Relaxed surfaces of Ti2BiO (Cmmm)

Miller indices refer to the conventional cell with roughly a = 4.1 Å, b = 19.5 Å, c = 4.0 Å. A slab's termination, or an adsorbate's site, needn't be the most stable one. Unless it was free, the lattice is the bulk crystal's, which may come from another functional.

A (010) slab (4 Bi, 4 O and 8 Ti atoms), relaxed in r2SCAN:
16
Lattice="4.1155 0 0 0 4.0323 0 0 0 30.6869" pbc="T T F"
Bi 0 0 7.287
Ti 2.058 0 9.345
Ti 0 2.016 9.382
O 2.058 2.016 9.589
O 2.058 0 11.483
Ti 0 0 11.683
Ti 2.058 2.016 11.707
Bi 0 2.016 13.74
Bi 0 2.016 16.947
Ti 0 0 19.004
Ti 2.058 2.016 18.98
O 2.058 0 19.204
O 2.058 2.016 21.097
Ti 2.058 0 21.342
Ti 0 2.016 21.305
Bi 0 0 23.4

A (001) slab (24 Bi, 24 O and 48 Ti atoms), relaxed in r2SCAN with the first 32 atoms held:
96
Lattice="8.231 0 0 0 19.1984 0 0 0 24.7808" pbc="T T F"
Bi 0 1.606 11.382
Bi 4.116 1.606 11.382
Ti 2.058 3.63 11.382
Ti 6.173 3.63 11.382
O 2.058 5.751 11.382
O 6.173 5.751 11.382
Ti 0 5.926 11.382
Ti 4.116 5.926 11.382
Ti 0 13.272 11.382
Ti 4.116 13.272 11.382
O 2.058 13.448 11.382
O 6.173 13.448 11.382
Ti 2.058 15.568 11.382
Ti 6.173 15.568 11.382
Bi 0 17.593 11.382
Bi 4.116 17.593 11.382
Ti 0 3.673 13.398
Ti 4.116 3.673 13.398
O 2.058 3.849 13.398
O 6.173 3.849 13.398
Ti 2.058 5.969 13.398
Ti 6.173 5.969 13.398
Bi 0 7.993 13.398
Bi 4.116 7.993 13.398
Bi 0 11.205 13.398
Bi 4.116 11.205 13.398
Ti 2.058 13.229 13.398
Ti 6.173 13.229 13.398
O 2.058 15.35 13.398
O 6.173 15.35 13.398
Ti 0 15.526 13.398
Ti 4.116 15.526 13.398
Bi 4.116 2.797 6.408
Bi 4.116 16.401 6.408
Bi 0 1.636 7.101
Bi 0 17.563 7.101
O 1.977 5.679 7.246
O 6.254 5.679 7.246
O 1.977 13.52 7.246
O 6.254 13.52 7.246
Ti 1.77 3.719 7.421
Ti 6.461 3.719 7.421
Ti 4.116 5.652 7.36
Ti 4.116 13.546 7.36
Ti 1.77 15.48 7.421
Ti 6.461 15.48 7.421
Ti 0 5.919 7.596
Ti 0 13.28 7.596
Ti 4.116 3.648 9.214
Bi 4.116 7.918 9.21
Bi 4.116 11.281 9.21
Ti 4.116 15.55 9.214
O 2.063 3.714 9.368
O 6.168 3.714 9.368
Ti 2.13 5.859 9.353
Ti 6.101 5.859 9.353
Bi 0 7.979 9.411
Bi 0 11.22 9.411
Ti 2.13 13.34 9.353
Ti 6.101 13.34 9.353
O 2.063 15.485 9.368
O 6.168 15.485 9.368
Ti 0 3.703 9.452
Ti 0 15.495 9.452
Ti 0 5.896 15.329
Ti 0 13.302 15.329
Bi 0 1.62 15.37
Ti 2.13 3.741 15.428
Ti 6.101 3.741 15.428
O 2.063 5.885 15.412
O 6.168 5.885 15.412
O 2.063 13.313 15.412
O 6.168 13.313 15.412
Ti 2.13 15.458 15.428
Ti 6.101 15.458 15.428
Bi 0 17.578 15.37
Bi 4.116 1.682 15.571
Ti 4.116 5.951 15.566
Ti 4.116 13.248 15.566
Bi 4.116 17.517 15.571
Ti 0 3.68 17.184
Ti 0 15.518 17.184
Ti 4.116 3.947 17.421
Ti 1.77 5.88 17.36
Ti 6.461 5.88 17.36
Ti 1.77 13.318 17.36
Ti 6.461 13.318 17.36
Ti 4.116 15.251 17.421
O 1.977 3.92 17.535
O 6.254 3.92 17.535
O 1.977 15.278 17.535
O 6.254 15.278 17.535
Bi 0 7.963 17.68
Bi 0 11.235 17.68
Bi 4.116 6.802 18.373
Bi 4.116 12.397 18.373

A (152) slab (14 Bi, 14 O and 28 Ti atoms), relaxed in r2SCAN:
56
Lattice="9.054 0 0 0.0749 10.6368 0 0 0 26.5493" pbc="T T F"
Bi 2.269 4.571 7.473
Ti 1.195 7.246 7.704
O 8.342 6.454 7.811
Bi 0.315 10.184 7.999
Ti 6.629 5.612 8.324
Ti 4.929 7.892 8.706
Bi 6.209 10.409 8.843
O 4.851 5.918 8.963
O 2.844 7.863 8.97
Ti 7.756 7.92 9.025
Ti 0.345 5.444 9.23
Ti 3.081 6.036 9.83
Ti 1.179 8.176 10.155
Bi 7.377 3.89 10.478
Bi 1.791 0.41 10.654
O 1.204 6.161 10.84
Ti 5.703 6.207 10.826
Ti 3.736 8.646 10.798
O 8.353 8.391 10.886
Ti 6.476 9.009 11.439
Ti 8.398 6.444 11.673
Bi 7.292 0.99 12.342
Bi 3.934 4.625 12.407
O 6.557 7.088 12.394
O 4.688 9.224 12.439
Ti 2.095 6.8 12.523
Ti 0.098 9.341 12.452
Ti 2.811 9.692 13.187
Ti 4.747 7.262 13.362
Ti 5.462 10.153 14.027
Bi 3.549 1.692 14.142
Ti 7.459 7.612 14.097
O 2.87 7.73 14.11
Bi 0.191 5.327 14.207
O 1.001 9.865 14.155
Ti 8.213 10.509 14.876
Ti 1.082 7.945 15.11
Ti 1.78 0.11 15.723
O 6.279 0.156 15.709
O 8.259 8.563 15.664
Ti 3.822 8.307 15.752
Bi 5.691 5.907 15.895
Bi 0.106 2.426 16.071
Ti 6.379 8.777 16.394
Ti 4.402 0.28 16.719
Ti 7.138 0.872 17.319
Ti 8.855 9.034 17.524
O 2.632 0.399 17.587
O 4.714 9.091 17.579
Bi 1.349 6.544 17.706
Ti 2.629 9.062 17.844
Ti 0.854 0.705 18.225
Bi 7.243 6.769 18.55
O 8.27 10.499 18.738
Ti 6.363 9.707 18.845
Bi 5.214 1.745 19.076

A (152) slab (22 Bi, 22 O and 44 Ti atoms), relaxed in r2SCAN:
88
Lattice="9.054 0 0 0.0749 10.6368 0 0 0 33.1656" pbc="T T F"
Bi 2.411 4.768 7.424
Ti 1.351 7.449 7.696
O 8.49 6.645 7.776
Bi 0.427 10.371 8.033
Ti 6.774 5.788 8.245
Ti 5.088 8.066 8.717
O 5 6.094 8.924
Bi 6.353 10.592 8.882
O 2.972 8.049 8.964
Ti 7.897 8.077 9.018
Ti 0.485 5.617 9.186
Ti 3.233 6.204 9.803
Ti 1.31 8.341 10.163
Bi 7.552 3.993 10.366
Bi 1.91 0.573 10.7
O 1.333 6.316 10.803
Ti 5.9 6.276 10.766
Ti 3.851 8.812 10.777
O 8.477 8.522 10.897
Ti 6.579 9.075 11.413
Ti 8.537 6.57 11.664
Bi 4.031 4.707 12.275
Bi 7.427 1.104 12.368
O 6.686 7.176 12.374
O 4.83 9.272 12.443
Ti 2.205 6.91 12.497
Ti 0.181 9.46 12.496
Ti 2.957 9.777 13.149
Ti 4.836 7.286 13.278
Bi 3.796 1.783 13.941
Ti 5.731 10.175 14.003
O 3.016 7.869 14.07
O 1.171 9.991 14.146
Bi 0.295 5.435 14.162
Ti 7.517 7.705 14.16
Ti 8.417 10.577 14.941
Ti 1.168 8.043 15.002
Ti 2 0.303 15.668
Bi 0.143 2.564 15.677
O 6.489 0.098 15.78
Bi 5.705 6.178 15.819
Ti 3.899 8.408 15.803
O 8.385 8.616 15.753
Ti 4.657 0.663 16.487
Ti 6.567 8.812 16.679
Bi 5.519 3.297 17.347
O 2.84 0.859 17.412
Ti 7.326 1.067 17.363
O 4.735 9.377 17.386
Bi 2.027 6.912 17.488
Ti 0.171 9.172 17.497
Ti 1.002 1.432 18.164
Ti 2.882 9.535 18.224
Ti 3.707 1.77 19.006
Bi 1.875 4.04 19.003
O 1.074 10.12 19.019
O 8.208 1.606 19.095
Bi 7.428 7.692 19.225
Ti 5.568 9.937 19.163
Ti 6.388 2.189 19.888
Ti 8.342 10.335 20.016
Ti 1.989 0.015 20.669
O 6.395 0.203 20.723
Ti 9.019 2.565 20.668
O 4.539 2.299 20.792
Bi 3.797 8.371 20.798
Bi 7.193 4.768 20.891
Ti 2.687 2.905 21.502
Ti 4.645 0.4 21.752
O 2.747 0.953 22.268
Ti 7.373 0.663 22.388
O 0.837 3.159 22.363
Ti 5.324 3.199 22.4
Bi 0.26 8.902 22.466
Bi 3.672 5.482 22.8
Ti 0.861 1.134 23.002
Ti 7.991 3.271 23.363
Ti 1.685 3.858 23.98
Ti 3.327 1.398 24.147
O 8.252 1.426 24.202
O 6.224 3.381 24.242
Bi 4.946 9.52 24.284
Ti 6.136 1.409 24.448
Ti 4.45 3.687 24.921
Bi 1.818 9.741 25.133
O 2.734 2.83 25.389
Ti 0.819 2.026 25.47
Bi 8.813 4.707 25.742
